Relaxed structures from a DFT study of Cd on W's site in W (Im-3m)

They can include metastable forms and reference structures, such as a clean host or a free molecule. Learned potentials proposed many of the starting structures, and made any amorphous part.

A periodic cell (CdW215), relaxed in r2SCAN:
216
Lattice="-9.507 9.507 9.507 9.507 -9.507 9.507 9.507 9.507 -9.507" pbc="T T T"
W 7.887 7.887 -7.887
W 6.334 6.334 -6.334
W 9.507 6.331 -6.331
W 6.331 9.507 -6.331
W 4.753 4.753 -4.753
W 7.923 4.754 -4.754
W 11.091 4.754 -4.754
W 4.754 7.923 -4.754
W 4.754 11.091 -4.754
W 7.922 7.922 -4.744
W 3.173 3.173 -3.173
W 6.337 3.169 -3.169
W 9.507 3.168 -3.168
W 12.677 3.169 -3.169
W 3.169 6.337 -3.169
W 6.338 6.338 -3.17
W 9.507 6.338 -3.168
W 3.168 9.507 -3.168
W 6.338 9.507 -3.168
W 3.169 12.677 -3.169
W 1.62 1.62 -1.62
W 4.763 1.584 -1.584
W 7.924 1.584 -1.584
W 11.09 1.584 -1.584
W 14.251 1.584 -1.584
W 1.584 4.763 -1.584
W 4.753 4.753 -1.584
W 7.922 4.753 -1.585
W 11.092 4.753 -1.585
W 1.584 7.924 -1.584
W 4.753 7.922 -1.585
W 7.923 7.923 -1.583
W 1.584 11.09 -1.584
W 4.753 11.092 -1.585
W 1.584 14.251 -1.584
Cd 0 0 0
W 3.144 0 0
W 6.331 0 0
W 9.507 0 0
W 12.683 0 0
W 15.87 0 0
W 0 3.144 0
W 3.176 3.176 0
W 6.339 3.169 0
W 9.507 3.169 0
W 12.674 3.169 0
W 0 6.331 0
W 3.169 6.339 0
W 6.339 6.339 0
W 9.507 6.338 0
W 0 9.507 0
W 3.169 9.507 0
W 6.338 9.507 0
W 0 12.683 0
W 3.169 12.674 0
W 0 15.87 0
W 1.62 -1.62 1.62
W 4.763 -1.584 1.584
W 7.924 -1.584 1.584
W 11.09 -1.584 1.584
W 14.251 -1.584 1.584
W -1.62 1.62 1.62
W 1.62 1.62 1.62
W 4.763 1.584 1.584
W 7.924 1.584 1.584
W 11.09 1.584 1.584
W 14.251 1.584 1.584
W -1.584 4.763 1.584
W 1.584 4.763 1.584
W 4.753 4.753 1.584
W 7.922 4.753 1.585
W 11.092 4.753 1.585
W -1.584 7.924 1.584
W 1.584 7.924 1.584
W 4.753 7.922 1.585
W 7.923 7.923 1.583
W -1.584 11.09 1.584
W 1.584 11.09 1.584
W 4.753 11.092 1.585
W -1.584 14.251 1.584
W 1.584 14.251 1.584
W 0 0 3.144
W 3.173 -3.173 3.173
W 6.337 -3.169 3.169
W 9.507 -3.168 3.168
W 12.677 -3.169 3.169
W 3.176 0 3.176
W 6.339 0 3.169
W 9.507 0 3.169
W 12.674 0 3.169
W -3.173 3.173 3.173
W 0 3.176 3.176
W 3.173 3.173 3.173
W 6.337 3.169 3.169
W 9.507 3.168 3.168
W 12.677 3.169 3.169
W -3.169 6.337 3.169
W 0 6.339 3.169
W 3.169 6.337 3.169
W 6.338 6.338 3.17
W 9.507 6.338 3.168
W -3.168 9.507 3.168
W 0 9.507 3.169
W 3.168 9.507 3.168
W 6.338 9.507 3.168
W -3.169 12.677 3.169
W 0 12.674 3.169
W 3.169 12.677 3.169
W 7.922 7.922 4.744
W 4.753 -4.753 4.753
W 7.923 -4.754 4.754
W 11.091 -4.754 4.754
W 1.584 -1.584 4.763
W 4.753 -1.584 4.753
W 7.922 -1.585 4.753
W 11.092 -1.585 4.753
W -1.584 1.584 4.763
W 1.584 1.584 4.763
W 4.753 1.584 4.753
W 7.922 1.585 4.753
W 11.092 1.585 4.753
W -4.753 4.753 4.753
W -1.584 4.753 4.753
W 1.584 4.753 4.753
W 4.753 4.753 4.753
W 7.923 4.754 4.754
W 11.091 4.754 4.754
W -4.754 7.923 4.754
W -1.585 7.922 4.753
W 1.585 7.922 4.753
W 4.754 7.923 4.754
W -4.754 11.091 4.754
W -1.585 11.092 4.753
W 1.585 11.092 4.753
W 4.754 11.091 4.754
W 6.334 -6.334 6.334
W 9.507 -6.331 6.331
W 3.169 -3.169 6.337
W 6.338 -3.17 6.338
W 9.507 -3.168 6.338
W 0 0 6.331
W 3.169 0 6.339
W 6.339 0 6.339
W 9.507 0 6.338
W -3.169 3.169 6.337
W 0 3.169 6.339
W 3.169 3.169 6.337
W 6.338 3.17 6.338
W 9.507 3.168 6.338
W -6.334 6.334 6.334
W -3.17 6.338 6.338
W 0 6.339 6.339
W 3.17 6.338 6.338
W 6.334 6.334 6.334
W 9.507 6.331 6.331
W -6.331 9.507 6.331
W -3.168 9.507 6.338
W 0 9.507 6.338
W 3.168 9.507 6.338
W 6.331 9.507 6.331
W 7.887 -7.887 7.887
W 4.754 -4.754 7.923
W 7.922 -4.744 7.922
W 1.584 -1.584 7.924
W 4.753 -1.585 7.922
W 7.923 -1.583 7.923
W -1.584 1.584 7.924
W 1.584 1.584 7.924
W 4.753 1.585 7.922
W 7.923 1.583 7.923
W 7.922 4.744 7.922
W -4.754 4.754 7.923
W -1.585 4.753 7.922
W 1.585 4.753 7.922
W 4.754 4.754 7.923
W -7.887 7.887 7.887
W -4.744 7.922 7.922
W -1.583 7.923 7.923
W 1.583 7.923 7.923
W 4.744 7.922 7.922
W 7.887 7.887 7.887
W 6.331 -6.331 9.507
W 3.168 -3.168 9.507
W 6.338 -3.168 9.507
W 0 0 9.507
W 3.169 0 9.507
W 6.338 0 9.507
W -3.168 3.168 9.507
W 0 3.169 9.507
W 3.168 3.168 9.507
W 6.338 3.168 9.507
W -6.331 6.331 9.507
W -3.168 6.338 9.507
W 0 6.338 9.507
W 3.168 6.338 9.507
W 6.331 6.331 9.507
W 4.754 -4.754 11.091
W 1.584 -1.584 11.09
W 4.753 -1.585 11.092
W -1.584 1.584 11.09
W 1.584 1.584 11.09
W 4.753 1.585 11.092
W -4.754 4.754 11.091
W -1.585 4.753 11.092
W 1.585 4.753 11.092
W 4.754 4.754 11.091
W 3.169 -3.169 12.677
W 0 0 12.683
W 3.169 0 12.674
W -3.169 3.169 12.677
W 0 3.169 12.674
W 3.169 3.169 12.677
W 1.584 -1.584 14.251
W -1.584 1.584 14.251
W 1.584 1.584 14.251
W 0 0 15.87
